Relaxed structures: amorphous SiO2/HfO2 with an oxide layer of 75% V and 25% Ra

Each slab has the added oxide between SiO2 below and HfO2 above. Learned potentials melted, quenched and relaxed it. DFT then relaxed only its middle, for up to 12 steps.

A slab (Hf24O113Ra2Si24V6), relaxed in r2SCAN:
169
Lattice="10.5 0 0 0 10.5 0 0 0 30" pbc="T T F"
O 7.371 4.934 5.295
O 4.651 5.591 5.267
O 1.428 1.684 5.542
O 9.384 2.866 5.537
O 2.756 3.813 5.503
O 6.246 7.569 5.481
O 9.777 0.232 5.806
Si 6.162 5.963 5.784
O 4.251 1.66 5.969
Si 10.389 1.69 6.11
O 6.855 2.518 6.146
Si 8.045 3.649 6.123
Si 3.29 5.213 6.085
O 2.093 6.323 6.098
O 6.211 10.37 6.107
Si 2.782 2.344 6.191
O 8.3 8.687 6.255
O 0.492 8.458 6.445
Si 6.706 8.83 6.427
Si 5.757 1.38 6.582
Si 9.676 9.382 6.69
Si 1.117 7.121 7.136
O 6.214 5.723 7.389
O 8.59 4.231 7.563
O 3.717 4.89 7.616
O 10.267 6.33 7.622
O 10.495 1.789 7.742
O 2.528 2.356 7.809
O 6.161 8.542 7.924
O 5.701 1.542 8.195
O 9.468 9.701 8.261
O 0.676 4.146 8.427
Si 9.78 4.975 8.388
Si 5.046 5.304 8.421
O 2.06 7.514 8.407
Si 1.121 2.605 8.583
O 5.383 3.97 9.268
O 5.152 6.558 9.442
Si 6.191 7.836 9.363
Si 5.621 2.406 9.534
O 1.035 9.763 9.685
Si 9.934 10.183 9.733
O 9.162 5.384 9.819
O 7.742 7.552 9.771
Si 1.474 8.179 9.804
O 9.336 1.195 9.951
O 1.325 2.235 10.152
O 6.987 2.264 10.344
O 0.111 7.395 10.253
O 5.399 8.897 10.299
O 4.471 1.728 10.426
Si 9.057 6.867 10.503
O 2.747 8.052 10.792
Si 8.356 1.927 11.046
O 9.399 9.468 11.13
Si 4.163 8.629 11.309
O 8.948 3.307 11.643
Si 1.333 2.011 11.774
Si 4.151 1.152 11.883
O 3.885 10.07 11.966
O 8.661 6.848 12.068
O 0.408 0.758 12.201
O 8.235 0.902 12.306
O 2.81 1.856 12.362
O 4.754 7.603 12.415
Si 9.535 10.414 12.483
O 0.822 3.29 12.604
O 5.364 1.498 12.924
Si 9.801 3.623 12.99
O 9.921 5.176 13.422
Si 5.753 7.905 13.644
O 6.436 9.383 13.565
V 8.59 6.344 13.807
O 6.783 6.706 13.895
O 9.579 9.793 13.937
V 5.961 0.48 14.212
O 6.463 3.764 14.211
O 9.143 2.86 14.262
O 2.309 9.015 14.435
O 9.381 7.455 14.66
O 7.075 1.291 15.042
O 4.774 7.885 14.96
O 4.589 0.13 15.241
V 7.683 3.475 15.202
O 8.28 5.142 15.288
V 3.564 9.134 15.41
O 1.602 1.923 15.512
V 9.378 9.378 15.722
O 7.838 9.228 16.123
Ra 5.2 5.474 16.204
Ra 0.773 5.745 16.213
O 9.931 0.476 16.407
V 0.519 1.823 16.663
O 6.918 3.37 16.823
O 10.181 3.318 16.897
O 3.061 4.224 16.905
O 10.271 8.407 16.852
O 3.117 8.568 16.931
O 1.305 1.994 18.367
O 5.078 7.154 18.597
Hf 3.018 3.534 18.684
O 1.464 7.264 18.681
O 8.39 7.322 18.709
O 8.547 2.087 18.794
O 5.024 4.278 18.788
O 1.282 4.609 18.821
O 8.542 4.644 18.777
O 4.989 9.725 18.797
O 1.469 9.778 18.792
O 8.428 9.788 18.832
Hf 6.938 3.381 18.865
Hf 3.19 8.491 18.994
Hf 10.191 8.527 18.964
Hf 10.146 3.325 19.105
Hf 6.73 8.478 19.133
O 3.371 1.743 19.797
O 6.457 1.782 20.033
Hf 1.498 0.666 20.184
Hf 8.489 0.666 20.232
Hf 4.979 5.841 20.223
Hf 4.926 0.54 20.292
Hf 1.456 5.996 20.296
Hf 8.466 5.999 20.29
O 10.336 1.84 20.501
O 3.275 7.075 20.457
O 10.207 7.127 20.486
O 3.176 4.566 20.608
O 6.672 7.101 20.592
O 6.768 4.561 20.674
O 3.176 9.808 20.728
O 10.218 9.841 20.676
O 10.172 4.593 20.767
O 6.729 9.808 20.75
O 1.463 0.468 22.386
O 4.958 0.466 22.38
O 8.466 0.469 22.378
O 1.464 5.716 22.383
O 4.961 5.717 22.382
O 8.464 5.72 22.38
O 1.462 3.194 22.576
O 4.958 3.196 22.571
O 8.46 3.197 22.573
O 1.464 8.443 22.574
O 4.96 8.445 22.578
O 8.463 8.449 22.574
Hf 3.21 4.315 22.867
Hf 6.71 4.314 22.866
Hf 10.21 4.314 22.866
Hf 3.211 9.564 22.871
Hf 6.711 9.563 22.865
Hf 10.214 9.565 22.867
Hf 1.461 1.73 23.968
Hf 4.959 1.729 23.961
Hf 8.461 1.728 23.961
Hf 1.461 6.979 23.965
Hf 4.961 6.978 23.966
Hf 8.462 6.981 23.962
O 3.212 0.44 24.34
O 6.712 0.439 24.331
O 10.211 0.44 24.337
O 3.211 5.689 24.338
O 6.713 5.69 24.334
O 10.212 5.691 24.334
O 3.211 2.882 24.393
O 6.708 2.879 24.387
O 10.209 2.88 24.391
O 3.21 8.131 24.398
O 6.712 8.13 24.391
O 10.212 8.132 24.392

A slab (Hf24O113Ra2Si24V6), relaxed in r2SCAN:
169
Lattice="10.5 0 0 0 10.5 0 0 0 30" pbc="T T F"
O 0.847 8.879 5.129
O 0.932 1.259 5.345
O 0.265 6.257 5.456
O 2.784 7.264 5.471
Si 1.23 7.497 5.899
O 1.045 3.868 6.05
Si 0.783 10.255 5.98
O 8.918 4.305 6.118
O 5.348 8.243 6.081
O 4.71 5.647 6.209
Si 4.135 7.156 6.328
Si 10.377 4.962 6.363
Si 1.398 2.364 6.473
O 9.794 10.191 6.576
O 8.168 1.87 6.699
O 2.973 2.084 6.775
O 4.761 0.127 6.865
O 6.418 3.913 6.896
O 2.071 10.156 6.998
Si 7.937 3.423 7.073
Si 5.804 9.42 7.149
O 7.31 9.97 7.081
Si 8.584 0.428 7.323
Si 3.33 0.616 7.405
Si 5.347 4.935 7.524
O 1.03 7.616 7.529
O 0.608 2.029 7.854
O 10.328 5.417 7.925
O 3.703 7.353 7.887
O 4.253 4.157 8.434
O 5.888 6.121 8.547
O 8.192 3.64 8.646
Si 0.256 6.779 8.694
O 5.713 8.797 8.653
O 9.165 0.664 8.845
Si 4.938 7.411 8.943
O 3.46 0.611 9.012
Si 10.408 1.579 9.241
O 10.058 7.873 9.747
O 1.194 5.995 9.838
Si 4.049 3.583 9.947
O 1.03 0.728 9.962
O 2.581 2.868 9.992
Si 8.198 2.975 10.113
Si 2.528 1.258 10.156
O 9.793 2.644 10.29
O 7.383 1.594 10.364
O 5.03 2.398 10.441
O 4.649 7.648 10.502
O 7.492 4.065 11.087
O 4.098 4.74 11.085
O 5.454 10.343 11.089
Si 6.023 1.364 11.221
Si 0.71 5.635 11.348
O 9.748 4.985 11.442
Si 10.324 8.276 11.37
O 2.879 0.73 11.633
Si 5.005 8.842 11.577
O 0.937 9.411 11.737
O 8.876 8.608 12.021
O 1.707 4.689 12.145
O 0.511 7.029 12.143
Si 8.348 4.853 12.217
O 3.586 8.886 12.367
Si 2.328 9.885 12.409
Si 3.274 4.524 12.476
O 6.236 8.348 12.47
O 7.789 6.289 12.648
O 6.336 1.752 12.776
Si 7.707 7.884 12.911
O 3.442 2.986 12.967
O 8.35 3.908 13.523
O 3.689 5.559 13.635
O 2.204 0.027 13.893
V 2.737 1.752 14.035
V 7.475 2.413 14.044
O 8.659 1.371 14.509
O 7.856 8.184 14.497
O 1.259 2.457 14.597
O 2.552 7.85 14.939
V 2.859 6.16 15.113
O 3.736 1.788 15.262
O 1.295 5.184 15.337
O 6.791 2.743 15.496
O 10.447 8.697 15.495
O 5.365 8.88 15.532
V 0.861 3.569 15.917
V 6.92 8.862 15.91
V 1.425 8.659 16.156
O 9.721 3.426 16.262
O 3.848 5.909 16.306
O 7.245 10.466 16.474
Ra 9.303 6.309 16.605
Hf 8.533 1.572 16.778
O 1.892 10.094 16.977
O 7.135 7.768 17.235
O 9.977 0.533 17.328
O 1.698 3.315 17.296
O 1.325 7.401 17.31
Ra 4.521 0.337 17.403
O 7.807 2.366 18.45
Hf 0.862 0.231 18.834
O 7.704 5.423 18.802
O 5.053 2.422 18.875
O 5.072 8.636 18.871
O 5.182 5.437 18.999
O 10.404 5.488 18.979
O 10.271 8.859 18.992
O 2.367 5.515 19.091
Hf 6.336 7.095 19.123
O 10.448 2.161 19.15
O 2.429 1.523 19.318
Hf 6.484 3.774 19.294
Hf 1.241 3.766 19.431
Hf 1.28 7.296 19.45
O 2.28 9.234 19.489
O 7.984 0.214 20.325
O 7.93 7.432 20.334
Hf 8.994 1.934 20.477
Hf 3.957 2.073 20.496
Hf 3.809 5.466 20.533
Hf 9.057 5.504 20.469
Hf 3.966 8.863 20.525
Hf 9.091 9.104 20.577
O 7.922 3.696 20.73
O 2.701 3.709 20.797
O 0.006 0.235 20.919
O 4.733 0.228 20.93
O 2.734 7.2 20.869
O 5.253 3.777 21.016
O 10.453 3.89 21.016
O 5.267 7.167 20.979
O 10.43 7.184 21.014
O 4.029 1.999 22.649
O 9.276 1.997 22.646
O 4.024 5.491 22.651
O 9.273 5.491 22.653
O 4.027 8.99 22.652
O 9.275 8.988 22.651
O 1.302 1.994 22.846
O 6.553 1.992 22.841
O 6.55 5.491 22.848
O 1.301 8.99 22.849
O 6.551 8.991 22.846
O 1.299 5.492 22.855
Hf 0.19 0.242 23.133
Hf 5.439 0.242 23.135
Hf 0.186 3.742 23.138
Hf 5.436 3.741 23.134
Hf 0.187 7.242 23.141
Hf 5.436 7.239 23.135
Hf 2.774 1.993 24.233
Hf 8.023 1.993 24.23
Hf 2.772 5.49 24.238
Hf 8.021 5.49 24.236
Hf 2.772 8.99 24.236
Hf 8.021 8.99 24.234
O 4.067 0.244 24.605
O 9.315 0.244 24.6
O 4.064 3.741 24.608
O 9.315 3.741 24.61
O 4.064 7.241 24.606
O 9.314 7.242 24.611
O 1.626 0.243 24.659
O 6.876 0.244 24.659
O 1.624 3.74 24.665
O 6.874 3.74 24.659
O 1.624 7.244 24.669
O 6.873 7.242 24.662
